Relaxed structures from a DFT study of Ti on Ga's site in GaN (P63mc)

They can include metastable forms and reference structures, such as a clean host or a free molecule. Learned potentials proposed many of the starting structures, and made any amorphous part.

A periodic cell (Ga149N150Ti, net moment 1 μB), relaxed in DD-r2SCAN (18.4% exact exchange):
300
Lattice="15.8551 0 0 -7.9275 13.7309 0 0 0 15.4707" pbc="T T T"
Ga 3.206 1.829 0.005
Ga 6.351 1.832 0.002
Ga 9.504 1.833 0.001
Ga 12.655 1.832 0.002
Ga -1.602 4.602 0.002
Ga 4.755 4.579 -0.001
Ga 7.924 4.58 0
Ga 11.092 4.581 0
Ga -3.178 7.329 0.001
Ga 3.172 7.327 0
Ga 6.34 7.324 -0.001
Ga 9.509 7.324 0
Ga -4.753 10.06 0.002
Ga -1.585 10.068 -0.001
Ga 1.585 10.069 -0.001
Ga 4.753 10.066 0
Ga 7.925 10.069 -0.001
Ga -6.323 12.785 0.005
Ga -3.165 12.812 0
Ga 0.001 12.815 -0.001
N 3.181 1.83 1.949
N 6.346 1.831 1.947
N 9.513 1.832 1.946
N 12.684 1.831 1.947
N -1.586 4.577 1.947
N 1.587 4.578 1.941
N 4.757 4.577 1.944
N 7.927 4.578 1.945
N 11.097 4.577 1.945
N -3.172 7.322 1.946
N -0.001 7.322 1.943
N 3.171 7.324 1.945
N 6.341 7.323 1.944
N 9.511 7.323 1.945
N -4.755 10.065 1.947
N -1.585 10.068 1.945
N 1.585 10.069 1.944
N 4.756 10.069 1.945
N 7.927 10.069 1.944
N -6.336 12.807 1.949
N -3.169 12.814 1.946
N 0.001 12.816 1.944
N 3.171 12.816 1.943
N 6.341 12.813 1.941
N 0.013 1.823 1.971
Ga 1.596 0.909 2.589
Ga 4.763 0.913 2.583
Ga 7.93 0.915 2.58
Ga 11.099 0.916 2.58
Ga 14.276 0.913 2.579
Ga 0.005 3.657 2.579
Ga 3.171 3.662 2.579
Ga 6.342 3.662 2.579
Ga 9.512 3.662 2.578
Ga 12.684 3.661 2.579
Ga -1.586 6.407 2.58
Ga 1.585 6.408 2.578
Ga 4.756 6.408 2.578
Ga 7.926 6.408 2.578
Ga 11.097 6.408 2.578
Ga -3.17 9.152 2.58
Ga 0 9.153 2.577
Ga 3.17 9.154 2.578
Ga 6.341 9.154 2.578
Ga 9.512 9.153 2.579
Ga -4.752 11.895 2.583
Ga -1.583 11.899 2.578
Ga 1.586 11.9 2.577
Ga 4.756 11.9 2.578
Ga 7.927 11.9 2.579
N 1.591 0.912 4.531
N 4.759 0.914 4.526
N 7.928 0.915 4.524
N 11.098 0.915 4.524
N 14.267 0.914 4.527
N 0 3.664 4.527
N 3.17 3.661 4.524
N 6.342 3.662 4.523
N 9.512 3.662 4.523
N 12.683 3.662 4.524
N -1.586 6.408 4.524
N 1.585 6.408 4.523
N 4.756 6.408 4.523
N 7.927 6.408 4.523
N 11.097 6.408 4.523
N -3.171 9.153 4.524
N 0 9.154 4.522
N 3.171 9.154 4.523
N 6.342 9.154 4.523
N 9.513 9.154 4.523
N -4.755 11.898 4.526
N -1.585 11.899 4.523
N 1.586 11.9 4.522
N 4.756 11.9 4.523
N 7.927 11.9 4.524
Ga 0 1.83 5.153
Ga 3.173 1.831 5.16
Ga 6.343 1.831 5.158
Ga 9.513 1.831 5.156
Ga 12.684 1.83 5.157
Ga -1.585 4.577 5.157
Ga 1.585 4.577 5.158
Ga 4.756 4.577 5.156
Ga 7.927 4.577 5.156
Ga 11.098 4.577 5.156
Ga -3.172 7.323 5.156
Ga 0 7.323 5.156
Ga 3.171 7.323 5.156
Ga 6.341 7.323 5.156
Ga 9.512 7.323 5.156
Ga -4.756 10.068 5.158
Ga -1.585 10.069 5.157
Ga 1.585 10.069 5.156
Ga 4.756 10.069 5.156
Ga 7.927 10.069 5.156
Ga -6.341 12.813 5.16
Ga -3.169 12.814 5.159
Ga 0.001 12.815 5.157
Ga 3.171 12.815 5.156
Ga 6.341 12.816 5.158
N 0 1.83 7.101
N 3.171 1.83 7.105
N 6.342 1.831 7.102
N 9.512 1.831 7.101
N 12.684 1.831 7.103
N -1.586 4.577 7.103
N 1.585 4.577 7.104
N 4.756 4.577 7.101
N 7.926 4.578 7.101
N 11.097 4.578 7.1
N -3.172 7.323 7.101
N 0 7.324 7.1
N 3.171 7.323 7.1
N 6.341 7.323 7.101
N 9.512 7.323 7.101
N -4.757 10.069 7.102
N -1.586 10.069 7.101
N 1.585 10.069 7.1
N 4.756 10.069 7.1
N 7.927 10.069 7.101
N -6.342 12.815 7.105
N -3.171 12.815 7.103
N 0 12.815 7.101
N 3.17 12.815 7.1
N 6.342 12.816 7.104
Ga 1.584 0.916 7.737
Ga 4.757 0.915 7.735
Ga 7.927 0.915 7.734
Ga 11.097 0.915 7.733
Ga 14.271 0.917 7.736
Ga -0.001 3.66 7.736
Ga 3.172 3.662 7.734
Ga 6.341 3.662 7.735
Ga 9.512 3.662 7.734
Ga 12.682 3.663 7.732
Ga -1.586 6.409 7.733
Ga 1.585 6.409 7.733
Ga 4.756 6.408 7.734
Ga 7.926 6.408 7.735
Ga 11.097 6.408 7.734
Ga -3.171 9.154 7.734
Ga 0 9.154 7.734
Ga 3.17 9.154 7.733
Ga 6.341 9.154 7.734
Ga 9.512 9.154 7.735
Ga -4.756 11.899 7.735
Ga -1.585 11.9 7.735
Ga 1.585 11.9 7.734
Ga 4.755 11.9 7.733
Ga 7.927 11.899 7.734
N 1.584 0.916 9.686
N 4.757 0.915 9.68
N 7.926 0.915 9.679
N 11.095 0.915 9.676
N 14.27 0.917 9.685
N -0.001 3.66 9.685
N 3.172 3.662 9.678
N 6.341 3.662 9.679
N 9.511 3.662 9.679
N 12.68 3.664 9.675
N -1.587 6.41 9.676
N 1.585 6.41 9.677
N 4.756 6.408 9.679
N 7.926 6.408 9.679
N 11.097 6.409 9.679
N -3.172 9.155 9.679
N -0.001 9.154 9.679
N 3.17 9.154 9.678
N 6.341 9.154 9.679
N 9.512 9.154 9.679
N -4.756 11.9 9.68
N -1.586 11.9 9.68
N 1.585 11.9 9.679
N 4.754 11.899 9.677
N 7.928 11.899 9.678
Ga 0 1.831 10.326
Ga 3.173 1.832 10.311
Ga 6.342 1.831 10.312
Ga 9.511 1.832 10.311
Ga 12.678 1.834 10.306
Ga -1.591 4.58 10.306
Ga 1.588 4.579 10.307
Ga 4.756 4.578 10.313
Ga 7.926 4.578 10.313
Ga 11.096 4.578 10.312
Ga -3.173 7.324 10.311
Ga -0.001 7.324 10.312
Ga 3.17 7.324 10.312
Ga 6.341 7.324 10.313
Ga 9.511 7.324 10.313
Ga -4.757 10.068 10.312
Ga -1.586 10.069 10.313
Ga 1.585 10.07 10.312
Ga 4.755 10.069 10.312
Ga 7.927 10.069 10.313
Ga -6.342 12.813 10.311
Ga -3.171 12.815 10.314
Ga 0 12.816 10.313
Ga 3.17 12.816 10.312
Ga 6.341 12.812 10.307
N 12.672 1.837 12.247
N -1.597 4.584 12.248
N 1.591 4.583 12.25
N 6.34 12.807 12.249
N 0 1.83 12.287
N 3.177 1.832 12.256
N 6.343 1.832 12.257
N 9.509 1.833 12.255
N 4.756 4.578 12.258
N 7.925 4.578 12.258
N 11.094 4.579 12.257
N -3.175 7.325 12.255
N -0.002 7.323 12.257
N 3.171 7.325 12.256
N 6.34 7.324 12.257
N 9.51 7.324 12.258
N -4.758 10.067 12.257
N -1.586 10.069 12.258
N 1.585 10.07 12.257
N 4.755 10.068 12.256
N 7.926 10.069 12.258
N -6.341 12.809 12.256
N -3.171 12.815 12.259
N -0.001 12.816 12.257
N 3.17 12.817 12.257
Ga 1.605 0.904 12.886
Ga 4.762 0.915 12.892
Ga 7.927 0.916 12.891
Ga 11.092 0.917 12.89
Ga 14.244 0.905 12.875
Ga -0.004 3.689 12.875
Ga 3.17 3.662 12.891
Ga 6.341 3.662 12.892
Ga 9.51 3.663 12.891
Ga 12.679 3.664 12.89
Ga -1.591 6.413 12.89
Ga 1.586 6.412 12.89
Ga 4.755 6.409 12.891
Ga 7.925 6.409 12.891
Ga 11.096 6.409 12.891
Ga -3.172 9.154 12.891
Ga -0.001 9.154 12.891
Ga 3.17 9.154 12.891
Ga 6.34 9.154 12.891
Ga 9.512 9.154 12.892
Ga -4.754 11.895 12.892
Ga -1.585 11.899 12.892
Ga 1.584 11.9 12.891
Ga 4.753 11.897 12.889
Ga 7.926 11.9 12.891
N 1.663 0.87 14.834
N 4.778 0.912 14.836
N 7.928 0.914 14.835
N 11.078 0.915 14.834
N 14.198 0.896 14.807
N -0.02 3.733 14.808
N 3.167 3.661 14.837
N 6.34 3.663 14.837
N 9.508 3.664 14.836
N 12.676 3.666 14.837
N -1.596 6.426 14.834
N 1.589 6.419 14.834
N 4.755 6.409 14.836
N 7.925 6.409 14.836
N 11.094 6.411 14.836
N -3.17 9.154 14.835
N 0 9.155 14.836
N 3.17 9.154 14.835
N 6.34 9.154 14.836
N 9.511 9.155 14.837
N -4.743 11.883 14.836
N -1.582 11.898 14.836
N 1.584 11.899 14.836
N 4.748 11.891 14.834
N 7.926 11.903 14.837
Ti 0.019 1.82 15.403
Ga 1.583 4.593 15.467
Ga -0.003 7.326 15.468
Ga 3.167 12.816 15.468
Ga 6.327 12.809 15.467

A periodic cell (Ga149N150Ti, charge +1), relaxed in r2SCAN:
300
Lattice="15.919 0 0 -7.9595 13.7863 0 0 0 15.5531" pbc="T T T"
Ga 3.215 1.85 0.008
Ga 6.373 1.839 0.001
Ga 9.545 1.839 0.001
Ga 12.703 1.85 0.008
Ga -1.618 4.617 0.008
Ga 1.617 4.617 0.008
Ga 4.784 4.601 0.001
Ga 7.959 4.597 0
Ga 11.134 4.601 0.001
Ga -3.189 7.357 0.001
Ga -0.001 7.359 0.003
Ga 3.187 7.357 0.001
Ga 6.368 7.352 0
Ga 9.55 7.352 0
Ga -4.775 10.104 0.001
Ga -1.592 10.111 0
Ga 1.59 10.111 0
Ga 4.773 10.104 0.001
Ga 7.959 10.1 0.001
Ga -6.363 12.834 0.008
Ga 6.361 12.834 0.008
Ga -3.18 12.864 0.003
Ga -0.001 12.866 0
Ga 3.178 12.864 0.003
N -0.001 1.838 1.908
N 3.185 1.839 1.953
N 6.367 1.839 1.953
N 9.551 1.839 1.953
N 12.733 1.839 1.953
N -1.594 4.596 1.953
N 1.593 4.596 1.953
N 4.775 4.596 1.953
N 7.959 4.596 1.952
N 11.143 4.596 1.953
N -3.185 7.353 1.953
N -0.001 7.352 1.954
N 3.184 7.353 1.953
N 6.367 7.353 1.952
N 9.551 7.353 1.952
N -4.777 10.11 1.952
N -1.593 10.11 1.953
N 1.591 10.11 1.953
N 4.775 10.11 1.952
N 7.959 10.11 1.953
N -6.368 12.866 1.953
N -3.185 12.868 1.954
N -0.001 12.868 1.953
N 3.183 12.868 1.954
N 6.367 12.866 1.953
Ga 1.614 0.906 2.601
Ga 4.783 0.916 2.597
Ga 7.959 0.918 2.594
Ga 11.134 0.916 2.597
Ga 14.304 0.906 2.601
Ga -0.001 3.703 2.601
Ga 3.189 3.68 2.6
Ga 6.369 3.677 2.594
Ga 9.549 3.677 2.594
Ga 12.728 3.68 2.6
Ga -1.594 6.442 2.597
Ga 1.593 6.442 2.597
Ga 4.777 6.435 2.594
Ga 7.959 6.434 2.593
Ga 11.141 6.435 2.594
Ga -3.184 9.191 2.594
Ga -0.001 9.193 2.594
Ga 3.182 9.192 2.594
Ga 6.366 9.189 2.594
Ga 9.551 9.189 2.594
Ga -4.77 11.942 2.597
Ga -1.59 11.947 2.594
Ga 1.589 11.947 2.594
Ga 4.768 11.942 2.597
Ga 7.959 11.941 2.6
N 1.588 0.921 4.541
N 4.774 0.919 4.547
N 7.959 0.919 4.545
N 11.144 0.919 4.547
N 14.329 0.921 4.541
N -0.001 3.673 4.541
N 3.183 3.676 4.547
N 6.367 3.676 4.546
N 9.551 3.676 4.546
N 12.735 3.676 4.547
N -1.592 6.433 4.547
N 1.591 6.433 4.547
N 4.775 6.433 4.546
N 7.959 6.434 4.545
N 11.143 6.433 4.546
N -3.184 9.191 4.545
N -0.001 9.191 4.545
N 3.183 9.191 4.545
N 6.367 9.191 4.546
N 9.551 9.191 4.546
N -4.777 11.949 4.547
N -1.593 11.948 4.545
N 1.591 11.948 4.545
N 4.776 11.949 4.547
N 7.959 11.949 4.547
Ga -0.001 1.838 5.19
Ga 3.186 1.839 5.188
Ga 6.368 1.839 5.186
Ga 9.549 1.839 5.186
Ga 12.732 1.839 5.188
Ga -1.595 4.597 5.188
Ga 1.594 4.597 5.188
Ga 4.778 4.597 5.187
Ga 7.959 4.596 5.185
Ga 11.14 4.597 5.187
Ga -3.186 7.354 5.186
Ga -0.001 7.355 5.187
Ga 3.184 7.354 5.186
Ga 6.368 7.352 5.185
Ga 9.55 7.352 5.185
Ga -4.776 10.108 5.186
Ga -1.592 10.11 5.186
Ga 1.591 10.11 5.186
Ga 4.775 10.108 5.186
Ga 7.959 10.107 5.187
Ga -6.368 12.864 5.188
Ga -3.183 12.866 5.187
Ga -0.001 12.867 5.186
Ga 3.182 12.866 5.187
Ga 6.367 12.864 5.188
N -0.001 1.838 7.14
N 3.182 1.838 7.139
N 6.367 1.838 7.138
N 9.551 1.838 7.138
N 12.736 1.838 7.139
N -1.592 4.595 7.139
N 1.59 4.595 7.139
N 4.775 4.595 7.139
N 7.959 4.595 7.138
N 11.143 4.595 7.139
N -3.184 7.353 7.138
N -0.001 7.353 7.139
N 3.183 7.353 7.138
N 6.367 7.353 7.138
N 9.551 7.353 7.138
N -4.777 10.11 7.138
N -1.593 10.11 7.138
N 1.591 10.11 7.138
N 4.775 10.11 7.138
N 7.959 10.11 7.139
N -6.369 12.869 7.139
N -3.185 12.867 7.139
N -0.001 12.867 7.138
N 3.183 12.867 7.139
N 6.367 12.869 7.139
Ga 1.592 0.919 7.779
Ga 4.777 0.918 7.777
Ga 7.959 0.919 7.776
Ga 11.141 0.918 7.777
Ga 14.326 0.919 7.779
Ga -0.001 3.677 7.779
Ga 3.184 3.677 7.777
Ga 6.368 3.677 7.777
Ga 9.55 3.677 7.776
Ga 12.733 3.677 7.777
Ga -1.593 6.435 7.776
Ga 1.591 6.435 7.776
Ga 4.776 6.434 7.776
Ga 7.959 6.434 7.776
Ga 11.142 6.434 7.776
Ga -3.184 9.191 7.776
Ga -0.001 9.192 7.776
Ga 3.183 9.191 7.776
Ga 6.367 9.19 7.776
Ga 9.551 9.19 7.776
Ga -4.775 11.947 7.777
Ga -1.592 11.948 7.776
Ga 1.59 11.948 7.776
Ga 4.774 11.947 7.777
Ga 7.959 11.947 7.777
N 1.591 0.919 9.736
N 4.775 0.919 9.731
N 7.959 0.919 9.73
N 11.142 0.919 9.731
N 14.326 0.919 9.736
N -0.001 3.676 9.736
N 3.183 3.677 9.732
N 6.367 3.676 9.73
N 9.551 3.676 9.73
N 12.734 3.677 9.732
N -1.593 6.434 9.731
N 1.591 6.434 9.731
N 4.775 6.434 9.73
N 7.959 6.434 9.729
N 11.143 6.434 9.73
N -3.184 9.191 9.73
N -0.001 9.191 9.73
N 3.183 9.191 9.73
N 6.367 9.191 9.73
N 9.551 9.191 9.73
N -4.776 11.948 9.731
N -1.593 11.948 9.73
N 1.591 11.948 9.73
N 4.775 11.948 9.731
N 7.959 11.948 9.732
Ga -0.001 1.838 10.363
Ga 3.187 1.839 10.364
Ga 6.369 1.839 10.367
Ga 9.549 1.839 10.367
Ga 12.73 1.839 10.364
Ga -1.596 4.599 10.364
Ga 1.594 4.599 10.364
Ga 4.778 4.597 10.367
Ga 7.959 4.596 10.367
Ga 11.14 4.597 10.367
Ga -3.186 7.354 10.367
Ga -0.001 7.355 10.367
Ga 3.185 7.354 10.367
Ga 6.368 7.352 10.367
Ga 9.55 7.352 10.367
Ga -4.776 10.108 10.367
Ga -1.592 10.11 10.367
Ga 1.591 10.11 10.367
Ga 4.775 10.108 10.367
Ga 7.959 10.107 10.367
Ga -6.367 12.863 10.364
Ga -3.183 12.866 10.367
Ga -0.001 12.867 10.367
Ga 3.181 12.866 10.367
Ga 6.366 12.863 10.364
N -0.001 1.838 12.335
N 3.185 1.839 12.326
N 6.367 1.839 12.322
N 9.55 1.839 12.322
N 12.733 1.839 12.326
N -1.594 4.597 12.326
N 1.593 4.597 12.326
N 4.776 4.596 12.322
N 7.959 4.596 12.321
N 11.142 4.596 12.322
N -3.185 7.353 12.322
N -0.001 7.353 12.322
N 3.184 7.353 12.322
N 6.367 7.353 12.321
N 9.551 7.353 12.321
N -4.777 10.11 12.322
N -1.593 10.11 12.321
N 1.591 10.11 12.321
N 4.775 10.11 12.322
N 7.959 10.109 12.322
N -6.368 12.865 12.326
N -3.184 12.867 12.322
N -0.001 12.867 12.321
N 3.183 12.867 12.322
N 6.367 12.865 12.326
Ga 1.602 0.913 12.931
Ga 14.315 0.913 12.93
Ga -0.001 3.689 12.93
Ga 4.782 0.917 12.957
Ga 7.959 0.918 12.958
Ga 11.136 0.917 12.957
Ga 3.189 3.68 12.957
Ga 6.369 3.677 12.959
Ga 9.549 3.677 12.959
Ga 12.729 3.68 12.957
Ga -1.594 6.441 12.957
Ga 1.592 6.441 12.957
Ga 4.776 6.435 12.959
Ga 7.959 6.434 12.959
Ga 11.141 6.435 12.959
Ga -3.184 9.191 12.958
Ga -0.001 9.193 12.959
Ga 3.182 9.191 12.958
Ga 6.366 9.189 12.959
Ga 9.551 9.189 12.959
Ga -4.771 11.944 12.957
Ga -1.591 11.947 12.959
Ga 1.589 11.947 12.959
Ga 4.77 11.944 12.957
Ga 7.959 11.942 12.957
N 1.583 0.924 14.922
N 4.776 0.917 14.913
N 7.959 0.918 14.912
N 11.142 0.917 14.913
N 14.334 0.924 14.922
N -0.001 3.667 14.922
N 3.184 3.677 14.914
N 6.367 3.676 14.913
N 9.55 3.676 14.913
N 12.734 3.677 14.914
N -1.591 6.435 14.913
N 1.59 6.435 14.913
N 4.774 6.434 14.913
N 7.959 6.434 14.913
N 11.143 6.434 14.913
N -3.183 9.192 14.912
N -0.001 9.191 14.913
N 3.182 9.192 14.912
N 6.366 9.191 14.913
N 9.552 9.191 14.913
N -4.774 11.948 14.913
N -1.593 11.948 14.913
N 1.591 11.948 14.913
N 4.773 11.948 14.913
N 7.959 11.947 14.914
Ti -0.001 1.838 15.53

A periodic cell (Ga149N150Ti, charge +1), relaxed in HSEsol:
300
Lattice="15.8109 0 0 -7.9054 13.6926 0 0 0 15.4283" pbc="T T T"
Ga 3.192 1.837 0.007
Ga 6.329 1.827 -0.001
Ga 9.48 1.827 -0.001
Ga 12.617 1.837 0.007
Ga -1.607 4.585 0.007
Ga 1.606 4.585 0.007
Ga 4.751 4.569 0
Ga 7.905 4.565 -0.001
Ga 11.058 4.569 0
Ga -3.167 7.307 -0.001
Ga -0.001 7.308 0.002
Ga 3.165 7.307 -0.001
Ga 6.325 7.302 -0.001
Ga 9.485 7.302 -0.001
Ga -4.742 10.036 -0.001
Ga -1.581 10.042 -0.001
Ga 1.579 10.042 -0.001
Ga 4.741 10.036 -0.001
Ga 7.905 10.031 0
Ga -6.32 12.748 0.007
Ga 6.318 12.748 0.008
Ga -3.158 12.777 0.002
Ga -0.001 12.779 -0.001
Ga 3.157 12.777 0.002
N -0.001 1.826 1.889
N 3.163 1.827 1.939
N 6.324 1.826 1.937
N 9.486 1.826 1.937
N 12.647 1.827 1.939
N -1.583 4.565 1.939
N 1.582 4.565 1.939
N 4.742 4.564 1.938
N 7.905 4.564 1.937
N 11.067 4.564 1.938
N -3.163 7.303 1.937
N -0.001 7.302 1.939
N 3.162 7.303 1.937
N 6.324 7.303 1.937
N 9.486 7.303 1.937
N -4.744 10.041 1.937
N -1.582 10.041 1.938
N 1.581 10.041 1.938
N 4.743 10.041 1.937
N 7.905 10.041 1.938
N -6.325 12.778 1.939
N -3.163 12.78 1.939
N -0.001 12.78 1.938
N 3.162 12.78 1.939
N 6.324 12.778 1.939
Ga 1.603 0.9 2.578
Ga 4.751 0.91 2.576
Ga 7.905 0.912 2.572
Ga 11.059 0.91 2.576
Ga 14.207 0.9 2.578
Ga -0.001 3.677 2.578
Ga 3.168 3.655 2.578
Ga 6.326 3.652 2.572
Ga 9.484 3.652 2.572
Ga 12.642 3.655 2.578
Ga -1.584 6.398 2.576
Ga 1.582 6.398 2.576
Ga 4.744 6.391 2.572
Ga 7.905 6.39 2.571
Ga 11.065 6.391 2.572
Ga -3.162 9.129 2.572
Ga -0.001 9.131 2.572
Ga 3.161 9.129 2.572
Ga 6.323 9.126 2.572
Ga 9.486 9.126 2.572
Ga -4.738 11.861 2.576
Ga -1.58 11.866 2.572
Ga 1.578 11.866 2.572
Ga 4.736 11.861 2.576
Ga 7.905 11.86 2.578
N 1.577 0.915 4.505
N 4.741 0.913 4.511
N 7.905 0.913 4.51
N 11.068 0.913 4.511
N 14.232 0.915 4.505
N -0.001 3.648 4.505
N 3.161 3.651 4.512
N 6.323 3.651 4.51
N 9.486 3.651 4.51
N 12.649 3.651 4.512
N -1.581 6.389 4.511
N 1.58 6.389 4.511
N 4.742 6.39 4.51
N 7.905 6.39 4.509
N 11.067 6.39 4.51
N -3.163 9.128 4.51
N -0.001 9.128 4.51
N 3.162 9.128 4.51
N 6.324 9.129 4.51
N 9.486 9.129 4.51
N -4.745 11.868 4.511
N -1.582 11.867 4.51
N 1.581 11.867 4.51
N 4.743 11.868 4.511
N 7.905 11.868 4.512
Ga -0.001 1.826 5.148
Ga 3.164 1.827 5.146
Ga 6.325 1.826 5.144
Ga 9.485 1.826 5.144
Ga 12.646 1.827 5.146
Ga -1.584 4.566 5.146
Ga 1.583 4.566 5.146
Ga 4.745 4.566 5.144
Ga 7.905 4.565 5.143
Ga 11.065 4.566 5.144
Ga -3.164 7.304 5.144
Ga -0.001 7.305 5.145
Ga 3.163 7.304 5.144
Ga 6.324 7.303 5.143
Ga 9.485 7.303 5.143
Ga -4.744 10.04 5.144
Ga -1.582 10.041 5.143
Ga 1.58 10.041 5.143
Ga 4.743 10.04 5.144
Ga 7.905 10.039 5.144
Ga -6.325 12.777 5.146
Ga -3.161 12.779 5.145
Ga -0.001 12.78 5.143
Ga 3.16 12.779 5.145
Ga 6.323 12.777 5.146
N -0.001 1.826 7.084
N 3.16 1.825 7.083
N 6.323 1.826 7.082
N 9.486 1.826 7.082
N 12.649 1.825 7.083
N -1.581 4.563 7.083
N 1.579 4.563 7.083
N 4.742 4.564 7.082
N 7.905 4.564 7.081
N 11.067 4.564 7.082
N -3.163 7.303 7.082
N -0.001 7.303 7.082
N 3.161 7.303 7.082
N 6.324 7.303 7.081
N 9.486 7.303 7.081
N -4.744 10.042 7.082
N -1.582 10.041 7.081
N 1.58 10.041 7.081
N 4.743 10.042 7.082
N 7.905 10.042 7.082
N -6.325 12.781 7.083
N -3.163 12.78 7.082
N -0.001 12.78 7.081
N 3.162 12.78 7.082
N 6.324 12.781 7.083
Ga 1.581 0.912 7.716
Ga 4.744 0.912 7.713
Ga 7.905 0.912 7.713
Ga 11.065 0.912 7.713
Ga 14.228 0.912 7.716
Ga -0.001 3.653 7.716
Ga 3.163 3.652 7.714
Ga 6.325 3.652 7.713
Ga 9.485 3.652 7.713
Ga 12.647 3.652 7.714
Ga -1.582 6.392 7.713
Ga 1.581 6.392 7.713
Ga 4.743 6.391 7.713
Ga 7.905 6.39 7.713
Ga 11.066 6.391 7.713
Ga -3.162 9.129 7.713
Ga -0.001 9.129 7.713
Ga 3.161 9.129 7.713
Ga 6.323 9.128 7.713
Ga 9.486 9.128 7.713
Ga -4.743 11.866 7.713
Ga -1.581 11.867 7.713
Ga 1.58 11.867 7.713
Ga 4.741 11.866 7.713
Ga 7.905 11.866 7.714
N 1.58 0.913 9.66
N 4.743 0.913 9.654
N 7.905 0.913 9.652
N 11.067 0.913 9.654
N 14.229 0.913 9.66
N -0.001 3.652 9.66
N 3.162 3.652 9.655
N 6.324 3.651 9.653
N 9.486 3.651 9.653
N 12.648 3.652 9.655
N -1.582 6.39 9.654
N 1.58 6.39 9.654
N 4.743 6.39 9.653
N 7.905 6.39 9.652
N 11.067 6.39 9.653
N -3.163 9.129 9.652
N -0.001 9.129 9.652
N 3.161 9.129 9.652
N 6.324 9.128 9.653
N 9.486 9.128 9.653
N -4.744 11.867 9.654
N -1.582 11.867 9.652
N 1.58 11.867 9.652
N 4.743 11.867 9.654
N 7.905 11.867 9.655
Ga -0.001 1.826 10.279
Ga 3.166 1.827 10.281
Ga 6.325 1.826 10.283
Ga 9.484 1.826 10.283
Ga 12.644 1.827 10.281
Ga -1.585 4.567 10.281
Ga 1.584 4.567 10.281
Ga 4.745 4.566 10.283
Ga 7.905 4.565 10.283
Ga 11.064 4.566 10.283
Ga -3.164 7.304 10.283
Ga -0.001 7.305 10.283
Ga 3.163 7.304 10.283
Ga 6.324 7.302 10.283
Ga 9.485 7.302 10.283
Ga -4.744 10.04 10.283
Ga -1.582 10.041 10.283
Ga 1.58 10.041 10.283
Ga 4.742 10.04 10.283
Ga 7.905 10.038 10.283
Ga -6.324 12.776 10.281
Ga -3.161 12.779 10.283
Ga -0.001 12.78 10.283
Ga 3.16 12.779 10.283
Ga 6.322 12.776 10.281
N -0.001 1.826 12.237
N 3.163 1.826 12.229
N 6.324 1.826 12.223
N 9.486 1.826 12.223
N 12.646 1.826 12.229
N -1.583 4.565 12.229
N 1.582 4.565 12.229
N 4.743 4.565 12.224
N 7.905 4.565 12.223
N 11.066 4.565 12.224
N -3.163 7.303 12.223
N -0.001 7.303 12.224
N 3.162 7.303 12.223
N 6.324 7.303 12.223
N 9.486 7.303 12.223
N -4.744 10.041 12.223
N -1.582 10.041 12.223
N 1.58 10.041 12.223
N 4.743 10.041 12.223
N 7.905 10.041 12.224
N -6.325 12.778 12.229
N -3.163 12.78 12.224
N -0.001 12.78 12.223
N 3.161 12.78 12.224
N 6.323 12.778 12.229
Ga 1.591 0.907 12.827
Ga 14.219 0.907 12.827
Ga -0.001 3.663 12.827
Ga 4.749 0.91 12.852
Ga 7.905 0.912 12.853
Ga 11.06 0.91 12.852
Ga 3.167 3.655 12.852
Ga 6.326 3.652 12.854
Ga 9.484 3.652 12.854
Ga 12.642 3.655 12.852
Ga -1.583 6.397 12.852
Ga 1.581 6.397 12.852
Ga 4.744 6.392 12.854
Ga 7.905 6.39 12.854
Ga 11.066 6.392 12.854
Ga -3.162 9.129 12.853
Ga -0.001 9.131 12.854
Ga 3.161 9.129 12.853
Ga 6.323 9.126 12.854
Ga 9.486 9.126 12.854
Ga -4.738 11.863 12.852
Ga -1.58 11.866 12.854
Ga 1.578 11.866 12.854
Ga 4.737 11.863 12.852
Ga 7.905 11.86 12.852
N 1.568 0.92 14.805
N 4.743 0.911 14.794
N 7.905 0.911 14.793
N 11.067 0.911 14.794
N 14.241 0.92 14.805
N -0.001 3.638 14.805
N 3.162 3.652 14.795
N 6.324 3.65 14.794
N 9.486 3.65 14.794
N 12.647 3.652 14.795
N -1.58 6.391 14.794
N 1.579 6.391 14.794
N 4.742 6.391 14.794
N 7.905 6.39 14.794
N 11.068 6.391 14.794
N -3.161 9.129 14.793
N -0.001 9.128 14.794
N 3.16 9.129 14.793
N 6.323 9.129 14.794
N 9.487 9.129 14.794
N -4.742 11.868 14.794
N -1.582 11.867 14.794
N 1.58 11.867 14.794
N 4.741 11.868 14.794
N 7.905 11.866 14.795
Ti -0.001 1.826 15.405
